Relaxed crystal structures

RbRh2Te2 (I4/mmm), relaxed in r2SCAN+rVV10:
{"group": "I4/mmm", "cell": {"a": 4.225, "c": 14.379}, "sites": [["Rb", "2a", 0, 0, 0], ["Rh", "4d", 0, 0.5, 0.25], ["Te", "4e", 0, 0, 0.3553]]}

RbPd4B2 (Cmmm), relaxed in r2SCAN+rVV10:
{"group": "Cmmm", "cell": {"a": 4.021, "b": 15.85, "c": 3.983}, "sites": [["Rb", "2a", 0, 0, 0], ["Pd", "4i", 0, 0.3163, 0], ["Pd", "4j", 0, 0.1884, 0.5], ["B", "4j", 0, 0.348, 0.5]]}

RbPd3As2 (Cmcm), relaxed in r2SCAN+rVV10:
{"group": "Cmcm", "cell": {"a": 4.106, "b": 30.183, "c": 4.177}, "sites": [["Rb", "4c", 0, 0.3613, 0.25], ["Pd", "4c", 0, 0.9675, 0.25], ["Pd", "4c", 0, 0.5311, 0.25], ["Pd", "4c", 0, 0.7509, 0.25], ["As", "4c", 0, 0.0744, 0.25], ["As", "4c", 0, 0.2056, 0.25]]}

RbPd3As2 (C2/m), relaxed in r2SCAN+rVV10:
{"group": "C2/m", "cell": {"a": 15.683, "b": 4.051, "c": 8.493, "beta": 111.86}, "sites": [["Rb", "4i", 0.3447, 0, 0.4452], ["Pd", "4i", 0.4505, 0, 0.121], ["Pd", "4i", 0.0837, 0, 0.1505], ["Pd", "4i", 0.816, 0, 0.0586], ["As", "4i", 0.9738, 0, 0.2935], ["As", "4i", 0.6812, 0, 0.1478]]}

RbPd3S2 (C2/m), relaxed in r2SCAN+rVV10:
{"group": "C2/m", "cell": {"a": 14.869, "b": 3.847, "c": 8.877, "beta": 110.69}, "sites": [["Rb", "4i", 0.364, 0, 0.4603], ["Pd", "4i", 0.4555, 0, 0.1157], ["Pd", "4i", 0.1005, 0, 0.1386], ["Pd", "4i", 0.8121, 0, 0.0865], ["S", "4i", 0.9753, 0, 0.2696], ["S", "4i", 0.6989, 0, 0.209]]}

RbPd3As2 (C2/m), relaxed in r2SCAN:
{"group": "C2/m", "cell": {"a": 15.761, "b": 4.081, "c": 8.728, "beta": 112.3}, "sites": [["Rb", "4i", 0.3492, 0, 0.4444], ["Pd", "4i", 0.4501, 0, 0.1167], ["Pd", "4i", 0.0847, 0, 0.1474], ["Pd", "4i", 0.8156, 0, 0.0564], ["As", "4i", 0.9739, 0, 0.2822], ["As", "4i", 0.6822, 0, 0.1455]]}
